Relaxed surfaces of Cu4GeS4 (P21/c)

Miller indices refer to the conventional cell with roughly a = 9.8 Å, b = 13.2 Å, c = 10.0 Å, beta = 100.7°. A slab's termination, or an adsorbate's site, needn't be the most stable one. Unless it was free, the lattice is the bulk crystal's, which may come from another functional.

A (010) slab (32 Cu, 8 Ge and 32 S atoms), relaxed in r2SCAN with the first 36 atoms held:
72
Lattice="9.756 0 0 -1.822 9.7942 0 0 0 25.5533" pbc="T T F"
Cu 4.215 9.505 10.117
S 3.636 7.371 10.435
S 9.269 2.425 10.514
Ge 4.897 3.106 10.647
S 6.349 4.806 10.584
Ge -0.97 7.915 10.644
S 0.48 9.688 10.609
Cu 1.387 4.853 10.667
Cu 7.992 0.732 11.298
Cu 1.447 1.75 11.551
Cu 8.32 4.225 11.586
Cu 5.577 6.672 11.574
S 2.937 3.552 11.73
S 5.79 1.32 11.79
S -0.105 6.129 11.786
S 6.938 8.487 11.796
Cu 2.005 7.06 11.893
Cu 2.269 9.674 11.938
Cu 3.18 4.777 13.616
Cu 2.916 2.163 13.66
S 0.806 1.232 13.767
S 7.849 3.59 13.757
S 4.879 6.217 13.764
S 2.026 8.449 13.823
Cu 6.488 1.775 13.979
Cu 0.536 6.647 14.003
Cu 7.409 9.122 13.967
Cu 7.081 5.629 14.255
Ge -0.059 3.018 14.909
S 1.391 4.791 14.944
Ge 3.986 8.003 14.906
Cu 0.476 9.75 14.886
S 8.358 7.322 15.039
S 5.438 9.703 14.969
S 4.547 2.474 15.118
Cu 5.126 4.608 15.436
S 1.038 1.327 7.13
S 4.92 6.213 7.122
S 8.066 3.622 7.151
S 2.113 8.484 7.154
Cu 5.602 0.087 7.471
Cu -0.065 9.086 7.632
Cu 6.132 2.815 7.655
Cu 2.228 2.996 7.981
Cu 6.261 7.758 7.98
Cu -0.685 5.354 8.114
Ge 9.013 1.905 8.312
Ge 3.091 6.724 8.287
S 7.544 0.111 8.363
S 1.553 5.044 8.396
Cu 6.474 5.185 8.368
S -1.339 7.428 8.473
S 4.274 2.341 8.593
Cu 3.656 0.202 8.919
Cu 2.745 5.099 16.635
S 3.363 7.238 16.96
S -0.428 2.531 17.08
S 2.464 0.147 17.157
Cu 7.385 0.287 17.185
S 6.633 5.009 17.19
Ge 8.102 6.802 17.241
Ge 4.002 1.826 17.266
Cu 0.226 0.457 17.439
Cu 7.172 2.861 17.573
Cu 1.317 7.893 17.572
Cu 0.846 4.189 17.921
Cu 5.221 7.712 17.898
Cu 4.691 4.984 18.082
S 5.831 1.316 18.431
S 3.024 3.586 18.399
S 0.127 6.224 18.423
S 7.155 8.519 18.402

A (11-1) slab (64 Cu, 16 Ge and 64 S atoms), relaxed in r2SCAN:
144
Lattice="12.6045 0 0 -6.1409 15.1277 0 0 0 25.8891" pbc="T T F"
Ge 2.6 3.741 6.999
S -1.648 7.849 7.129
Ge 8.462 3.84 7.163
S 4.997 7.593 7.181
S 10.88 3.577 7.331
S -1.32 11.459 7.439
S 4.929 11.478 7.447
S 4.838 0.017 7.477
S 5.007 15.052 7.452
S 4.775 3.808 7.605
Cu -0.18 9.501 7.703
Cu 6.001 9.568 7.738
Cu 0.179 6.944 7.764
Cu -0.402 1.845 7.999
Cu 7.022 7.335 8.03
Cu 9.032 0.031 8.096
Cu -3.402 15.084 8.13
Cu -3.37 11.318 8.273
S 1.712 5.577 8.45
Cu 2.91 11.361 8.376
S -4.538 13.214 8.442
S 1.72 13.263 8.363
S 1.755 1.926 8.457
S 7.801 1.851 8.503
Ge -0.571 13.3 8.459
Ge 5.804 13.253 8.492
Cu 5.488 1.923 8.589
Cu 4.975 5.823 8.583
Cu -0.323 4.632 8.65
S 8.282 5.663 8.661
S 1.825 9.41 8.718
S 8.068 9.417 8.734
Cu -2.161 6.379 8.791
Cu 3.957 8.635 8.867
Cu -2.301 9.037 8.941
Cu 9.956 2.307 9.03
Cu 3.008 6.501 10.01
Cu 0.66 2.788 10.287
Cu 2.767 13.603 10.326
Cu 2.671 1.273 10.478
Cu -3.762 13.191 10.596
S -1.417 13.413 10.633
Cu 7.949 1.909 10.729
Cu 7.312 5.642 10.723
S 4.986 13.388 10.666
S 4.791 1.969 10.793
Cu 0.82 5.515 10.835
Ge 1.006 9.397 10.834
S 4.999 9.386 10.774
S 11.212 2.073 10.903
S -1.415 5.721 10.863
S 4.996 5.667 10.89
Ge 7.284 9.421 10.874
S -1.252 9.512 10.863
Cu 3.912 11.346 10.931
Cu 0.61 12.961 11.56
S 1.791 7.477 11.787
S 8.095 7.539 11.81
Cu -2.219 7.681 11.766
S -4.563 11.351 11.795
Cu -1.52 11.518 11.831
S -4.571 15.008 11.837
S 1.722 15.033 11.815
Cu 5.513 0.115 11.893
Cu 11.881 0.065 11.939
S 1.847 3.822 11.933
Ge 4.135 3.814 11.921
S 8.122 3.823 11.894
Ge 10.373 3.884 11.948
Cu 4.156 7.636 11.942
S 1.888 11.205 11.875
Cu 5.929 12.011 12.241
Cu 6.998 6.916 13.648
Cu -3.834 11.29 13.947
Ge 2.555 15.042 13.941
Cu 0.95 3.684 13.996
Cu 7.187 3.734 13.95
S -1.565 7.721 14.014
Ge -3.813 15.113 13.968
S -1.525 15.104 13.956
S 4.806 15.104 13.995
S -1.4 3.894 14.074
S 4.894 3.919 14.052
Cu 1.843 7.409 14.058
S 4.885 7.576 14.094
Cu 2.542 11.246 14.123
S -1.468 11.449 14.102
S 4.832 11.388 14.079
Cu -0.288 5.965 14.329
S 7.856 1.726 14.986
Cu 9.015 7.581 14.958
S 1.574 9.414 15.026
Ge 5.643 9.505 15.015
S 1.738 13.206 15.026
S -4.673 13.259 14.999
S 1.673 1.83 15.096
Ge -0.683 9.529 15.055
S 7.928 9.54 15.115
Cu -0.498 13.412 15.054
Cu 11.119 1.89 15.16
S 7.941 5.539 15.223
Cu 5.615 13.285 15.166
S 1.74 5.514 15.256
Cu 4.085 5.736 15.293
Cu 3.793 2.526 15.411
Cu 5.803 1.011 15.602
Cu 10.16 5.324 15.563
Cu -2.686 12.425 15.879
Cu 9.112 1.492 16.859
Cu 2.624 9.889 16.948
Cu -3.635 10.292 17.022
Cu 2.484 12.547 17.098
S -1.503 9.516 17.171
S 4.859 9.51 17.155
S 4.645 13.263 17.228
Cu 0.646 14.295 17.239
Cu 0.976 1.876 17.3
Cu -4.652 13.104 17.306
S 4.709 1.873 17.432
S 11.267 1.948 17.386
Ge 0.894 5.627 17.431
S 4.86 5.712 17.447
Ge 7.124 5.673 17.397
S -1.39 13.35 17.439
S -1.398 5.664 17.526
Cu -2.587 7.566 17.513
Cu 3.693 7.608 17.616
Cu 3.725 3.843 17.76
Cu 10.036 3.768 17.793
Cu 6.866 1.954 17.89
Cu 5.905 11.592 17.859
Cu 0.144 11.983 18.125
Cu 0.503 9.425 18.186
Cu 6.926 9.358 18.151
S -4.452 15.119 18.284
S 1.625 3.782 18.412
S 7.92 3.875 18.437
S 7.998 7.448 18.442
S 1.642 7.468 18.45
S 8.188 0.222 18.558
S 7.93 11.334 18.708
Ge 4.465 15.087 18.726
S 1.97 11.077 18.76
Ge 3.864 0.058 18.89

A (101) slab (64 Cu, 16 Ge and 64 S atoms), relaxed in r2SCAN with the first 64 atoms held:
144
Lattice="13.0912 0 0 0 15.165 0 0 0 25.9733" pbc="T T F"
Cu 2.07 11.358 10.592
Ge 5.402 13.433 10.603
Cu 2.047 3.883 10.716
Ge 5.405 5.853 10.721
Cu 2.082 7.683 10.689
S 7.651 9.543 11.242
S 7.626 2.012 11.305
S 10.799 3.942 11.346
S 10.809 7.537 11.297
Cu 11.928 9.5 11.287
S 10.865 11.523 11.294
S 0.931 13.291 11.312
S 1.01 5.796 11.449
S 7.556 5.779 11.373
S 4.26 11.597 11.39
S 10.805 15.143 11.433
S 4.319 0.052 11.529
Cu 5.382 2.075 11.536
S 4.263 4.038 11.526
S 4.254 7.633 11.477
S 1.08 9.563 11.518
S 7.477 13.448 11.511
S 1.105 2.032 11.581
Cu 8.628 3.892 12.134
Ge 11.951 5.722 12.102
Cu 8.592 7.691 12.107
Cu 8.616 0.216 12.231
Ge 11.948 13.307 12.22
Cu 11.297 2.039 12.406
Cu 8.979 10.917 12.386
Cu 5.932 10.369 12.459
Cu 2.39 14.335 12.603
Cu 10.702 8.546 13.371
Cu 7.159 12.512 13.515
Cu 1.794 5.678 13.567
Cu 4.112 11.964 13.587
Cu 4.475 7.5 13.742
Cu 4.463 3.825 13.839
Ge 1.143 9.574 13.753
Cu 4.499 0.025 13.866
Ge 1.14 1.994 13.872
S 8.828 3.678 14.448
Cu 7.709 5.642 14.437
S 11.986 5.684 14.392
S 8.772 7.665 14.445
S 8.838 0.084 14.496
S 12.081 1.92 14.524
S 2.286 7.739 14.54
S 5.615 9.433 14.462
S 12.011 13.319 14.455
S 5.535 1.938 14.6
S 2.292 3.775 14.627
S 8.832 11.285 14.584
S 2.282 0.18 14.676
S 5.465 5.705 14.668
S 12.16 9.59 14.661
S 2.226 11.358 14.679
S 5.44 13.339 14.732
Cu 1.164 13.382 14.687
Cu 11.009 0.033 15.284
Ge 7.686 1.864 15.252
Cu 11.044 3.833 15.257
Ge 7.689 9.449 15.37
Cu 11.021 11.523 15.382
Ge 1.04 2.027 7.021
Ge 0.847 9.567 7.217
S 11.998 13.382 7.629
Cu 1.178 13.377 7.823
S 8.71 0.26 7.931
S 11.881 5.788 7.915
Cu 11.025 0.21 8.042
S 5.63 2.217 8.042
S 8.651 7.765 7.976
S 8.858 3.821 8.107
Cu 3.332 5.551 8.112
S 8.734 11.456 8.103
S 2.162 0.205 8.179
Cu 7.693 5.673 8.217
Cu 0.921 5.765 8.196
Cu 10.911 7.707 8.185
S 5.445 9.726 8.195
Cu 11.018 11.498 8.224
Cu 4.234 11.597 8.189
Cu 4.363 0.448 8.287
S 12.147 2.104 8.328
Cu 4.265 7.847 8.292
S 2.052 11.385 8.296
Cu 7.668 13.448 8.27
S 2.071 3.785 8.412
S 2.04 7.707 8.38
S 5.382 13.526 8.379
S 5.466 5.935 8.464
S 12.059 9.567 8.619
Ge 7.639 9.6 8.875
Ge 7.687 2.12 8.952
Cu 10.965 4.085 8.992
Cu 4.074 3.033 9.38
Cu 12.721 14.036 9.61
Cu 9.158 6.687 9.91
Cu 9.353 14.673 9.87
Cu 8.881 12.216 10.24
Cu 4.696 9.538 10.349
Cu 2.426 0.647 10.367
Cu 12.456 1.3 10.356
Cu 0.636 6.416 15.618
Cu 10.665 7.07 15.606
Cu 8.395 13.344 15.624
Cu 4.21 10.666 15.734
Cu 3.933 1.029 16.064
Cu 3.738 8.209 16.103
Cu 0.37 8.845 16.363
Cu 9.018 4.684 16.593
Cu 2.126 3.631 16.981
Ge 5.404 5.597 17.021
Ge 5.452 13.282 17.098
S 1.033 13.314 17.355
S 7.625 1.782 17.51
S 11.051 0.01 17.593
S 11.02 3.931 17.562
S 0.944 5.613 17.646
S 7.709 9.356 17.594
Cu 8.728 7.268 17.686
Cu 5.423 9.433 17.703
Cu 2.073 11.384 17.749
S 11.039 11.496 17.677
Cu 8.826 15.035 17.682
Cu 2.18 0.01 17.788
Cu 5.399 2.044 17.756
Cu 12.17 1.952 17.777
S 10.93 7.512 17.794
Cu 8.857 11.284 17.785
S 7.646 13.156 17.778
Cu 9.76 2.165 17.862
S 4.233 3.895 17.866
S 7.461 5.5 17.932
Cu 2.066 7.506 17.931
S 4.357 11.425 17.87
S 4.381 7.456 18.043
S 4.44 15.116 17.998
S 1.21 1.928 18.058
Cu 11.913 9.505 18.151
S 1.094 9.499 18.345
Ge 12.245 13.315 18.756
Ge 12.051 5.69 18.953

A (100) slab (64 Cu, 16 Ge and 64 S atoms), relaxed in r2SCAN with the first 76 atoms held:
144
Lattice="9.9622 0 0 0 13.0912 0 0 0 32.9486" pbc="T T F"
Cu 3.525 2.047 11.656
Cu 8.507 4.499 11.656
Cu 1.042 8.34 11.798
Cu 6.023 11.297 11.798
S 8.86 8.838 12.181
S 3.879 10.799 12.181
S 8.899 2.282 12.381
S 3.918 4.263 12.381
Cu 4.416 8.628 12.759
Cu 9.397 11.009 12.759
Ge 6.985 1.14 12.905
Ge 2.003 5.405 12.905
S 2.508 1.01 13.434
S 7.489 5.535 13.434
S 2.473 7.556 13.364
S 7.454 12.081 13.364
Ge 7.959 7.686 13.892
Ge 2.978 11.951 13.892
Cu 0.565 2.082 14.038
Cu 5.546 4.463 14.038
S 6.045 8.828 14.416
S 1.063 10.809 14.416
S 6.084 2.292 14.617
S 1.103 4.254 14.617
Cu 3.939 1.794 14.999
Cu 8.92 4.751 14.999
Cu 1.456 8.592 15.142
Cu 6.437 11.044 15.142
S 9.437 7.651 15.642
S 4.455 11.986 15.642
Cu 4.517 7.709 15.65
Cu 9.498 11.928 15.65
S 9.596 1.08 15.869
S 4.615 5.465 15.869
Cu 7.619 2.07 16.287
Cu 2.638 4.475 16.287
Cu 6.574 8.935 16.661
Cu 1.593 10.702 16.661
S 2.955 8.772 16.936
S 7.936 10.865 16.936
Cu 4.585 0.613 17.108
S 2.958 2.286 17.056
S 7.939 4.26 17.056
Cu 9.566 5.932 17.108
Cu 9.096 8.979 17.398
Cu 4.115 10.657 17.398
Ge 1.038 1.143 17.608
Ge 6.02 5.402 17.608
S 6.577 0.931 18.068
S 1.596 5.615 18.068
S 6.582 7.477 18.321
S 1.6 12.16 18.321
Ge 2.158 7.689 18.781
Ge 7.139 11.948 18.781
Cu 4.063 2.434 18.99
Cu 9.044 4.112 18.99
Cu 8.574 7.159 19.281
S 0.239 8.832 19.333
S 5.22 10.805 19.333
Cu 3.593 12.478 19.281
S 0.242 2.226 19.453
S 5.223 4.319 19.453
Cu 6.585 2.39 19.727
Cu 1.604 4.156 19.727
Cu 5.54 8.616 20.102
Cu 0.559 11.021 20.102
S 3.563 7.626 20.52
S 8.544 12.011 20.52
S 3.723 1.105 20.747
Cu 8.642 1.164 20.739
Cu 3.661 5.382 20.739
S 8.704 5.44 20.747
Cu 1.741 2.047 21.247
Cu 6.722 4.499 21.247
Cu 9.22 8.34 21.39
Cu 4.239 11.297 21.39
S 4.892 8.671 7.274
S 9.873 10.966 7.274
Ge 2.597 1.191 7.704
S 4.648 2.343 7.682
S 9.629 4.202 7.682
Ge 7.578 5.355 7.704
Cu 9.396 8.977 7.874
Cu 4.415 10.659 7.874
Cu 6.479 1.222 7.979
Cu 1.498 5.323 7.979
S 8.583 0.828 8.187
S 3.602 5.718 8.187
Cu 6.827 9.09 8.282
Cu 1.846 10.547 8.282
S 8.331 7.381 8.784
S 3.35 12.256 8.784
Ge 3.954 7.735 9.1
Ge 8.935 11.901 9.1
Cu 8.313 2.736 9.281
Cu 3.332 3.809 9.281
Cu 0.442 7.159 9.635
Cu 5.423 12.478 9.635
Cu 5.667 2.768 9.733
Cu 0.686 3.778 9.733
S 2.013 8.771 9.716
S 6.994 10.866 9.716
S 2.047 2.033 9.918
S 7.028 4.513 9.918
Cu 7.291 8.42 10.643
Cu 2.31 11.217 10.643
Cu 0.045 1.346 10.708
Cu 5.026 5.2 10.708
S 5.259 7.523 10.935
S 0.278 12.114 10.935
S 5.504 1.068 11.19
S 0.523 5.477 11.19
S 7.044 8.826 21.75
S 2.063 10.81 21.75
S 7.172 2.297 21.942
S 2.191 4.248 21.942
Cu 2.735 8.691 22.342
Cu 7.717 10.946 22.342
Ge 5.292 1.15 22.476
Ge 0.311 5.396 22.476
S 0.751 7.582 22.925
S 5.732 12.055 22.925
S 0.889 1.033 23.121
S 5.87 5.513 23.121
Ge 6.141 7.756 23.538
Ge 1.16 11.881 23.538
S 4.159 8.707 24.112
Cu 9.193 8.66 24.128
S 9.141 10.93 24.112
Cu 4.212 10.977 24.128
S 4.469 2.312 24.265
S 9.45 4.234 24.265
Cu 2.793 0.926 24.495
Cu 9.304 1.9 24.469
Cu 4.323 4.646 24.469
Cu 7.775 5.619 24.495
Cu 3.502 6.942 25.202
Cu 8.483 12.695 25.202
Cu 6.287 1.78 25.282
Cu 1.306 4.766 25.282
S 7.521 7.714 25.266
S 2.54 11.923 25.266
S 8.125 1.422 26.261
S 3.144 5.124 26.261

A (100) slab (64 Cu, 16 Ge and 64 S atoms), relaxed in r2SCAN with the first 76 atoms held:
144
Lattice="9.9622 0 0 0 13.0912 0 0 0 32.9486" pbc="T T F"
Cu 3.525 2.047 11.656
Cu 8.507 4.499 11.656
Cu 1.042 8.34 11.798
Cu 6.023 11.297 11.798
S 8.86 8.838 12.181
S 3.879 10.799 12.181
S 8.899 2.282 12.381
S 3.918 4.263 12.381
Cu 4.416 8.628 12.759
Cu 9.397 11.009 12.759
Ge 6.985 1.14 12.905
Ge 2.003 5.405 12.905
S 2.508 1.01 13.434
S 7.489 5.535 13.434
S 2.473 7.556 13.364
S 7.454 12.081 13.364
Ge 7.959 7.686 13.892
Ge 2.978 11.951 13.892
Cu 0.565 2.082 14.038
Cu 5.546 4.463 14.038
S 6.045 8.828 14.416
S 1.063 10.809 14.416
S 6.084 2.292 14.617
S 1.103 4.254 14.617
Cu 3.939 1.794 14.999
Cu 8.92 4.751 14.999
Cu 1.456 8.592 15.142
Cu 6.437 11.044 15.142
S 9.437 7.651 15.642
S 4.455 11.986 15.642
Cu 4.517 7.709 15.65
Cu 9.498 11.928 15.65
S 9.596 1.08 15.869
S 4.615 5.465 15.869
Cu 7.619 2.07 16.287
Cu 2.638 4.475 16.287
Cu 6.574 8.935 16.661
Cu 1.593 10.702 16.661
S 2.955 8.772 16.936
S 7.936 10.865 16.936
Cu 4.585 0.613 17.108
S 2.958 2.286 17.056
S 7.939 4.26 17.056
Cu 9.566 5.932 17.108
Cu 9.096 8.979 17.398
Cu 4.115 10.657 17.398
Ge 1.038 1.143 17.608
Ge 6.02 5.402 17.608
S 6.577 0.931 18.068
S 1.596 5.615 18.068
S 6.582 7.477 18.321
S 1.6 12.16 18.321
Ge 2.158 7.689 18.781
Ge 7.139 11.948 18.781
Cu 4.063 2.434 18.99
Cu 9.044 4.112 18.99
Cu 8.574 7.159 19.281
S 0.239 8.832 19.333
S 5.22 10.805 19.333
Cu 3.593 12.478 19.281
S 0.242 2.226 19.453
S 5.223 4.319 19.453
Cu 6.585 2.39 19.727
Cu 1.604 4.156 19.727
Cu 5.54 8.616 20.102
Cu 0.559 11.021 20.102
S 3.563 7.626 20.52
S 8.544 12.011 20.52
S 3.723 1.105 20.747
Cu 8.642 1.164 20.739
Cu 3.661 5.382 20.739
S 8.704 5.44 20.747
Cu 1.741 2.047 21.247
Cu 6.722 4.499 21.247
Cu 9.22 8.34 21.39
Cu 4.239 11.297 21.39
S 4.946 8.66 7.312
S 9.927 10.977 7.312
Ge 2.608 1.209 7.673
S 4.666 2.351 7.665
S 9.647 4.195 7.665
Ge 7.589 5.337 7.673
Cu 9.427 8.993 7.906
Cu 4.446 10.644 7.906
Cu 6.501 1.235 7.958
Cu 1.52 5.311 7.958
S 8.609 0.846 8.156
S 3.628 5.699 8.156
Cu 6.862 9.107 8.368
Cu 1.881 10.53 8.368
S 8.358 7.362 8.75
S 3.377 12.275 8.75
Ge 3.974 7.703 9.102
Ge 8.955 11.934 9.102
Cu 8.323 2.734 9.276
Cu 3.342 3.812 9.276
Cu 0.457 7.129 9.623
Cu 5.439 12.508 9.623
Cu 5.673 2.767 9.722
Cu 0.692 3.778 9.722
S 2.031 8.72 9.716
S 7.012 10.917 9.716
S 2.063 2.033 9.897
S 7.044 4.513 9.897
Cu 0.069 1.366 10.722
Cu 5.05 5.179 10.722
Cu 7.36 8.187 10.657
Cu 2.379 11.45 10.657
S 5.264 7.495 10.954
S 0.283 12.142 10.954
S 5.508 1.079 11.19
S 0.527 5.466 11.19
S 7.043 8.828 21.751
S 2.062 10.809 21.751
S 7.169 2.296 21.942
S 2.188 4.249 21.942
Cu 2.731 8.685 22.348
Cu 7.713 10.952 22.348
Ge 5.291 1.149 22.479
Ge 0.31 5.396 22.479
S 0.747 7.585 22.928
S 5.728 12.052 22.928
S 0.834 1.027 23.089
S 5.815 5.519 23.089
Ge 6.136 7.753 23.534
Ge 1.155 11.884 23.534
S 4.16 8.709 24.119
Cu 9.189 8.663 24.133
S 9.142 10.928 24.119
Cu 4.208 10.974 24.133
S 4.475 2.3 24.281
S 9.457 4.245 24.281
Cu 2.736 0.984 24.431
Cu 7.717 5.562 24.431
Cu 9.302 1.917 24.483
Cu 4.321 4.629 24.483
Cu 3.499 6.943 25.21
S 7.532 7.664 25.244
S 2.551 11.973 25.244
Cu 8.48 12.693 25.21
Cu 6.305 1.787 25.289
Cu 1.324 4.759 25.289
S 8.136 1.417 26.278
S 3.155 5.129 26.278
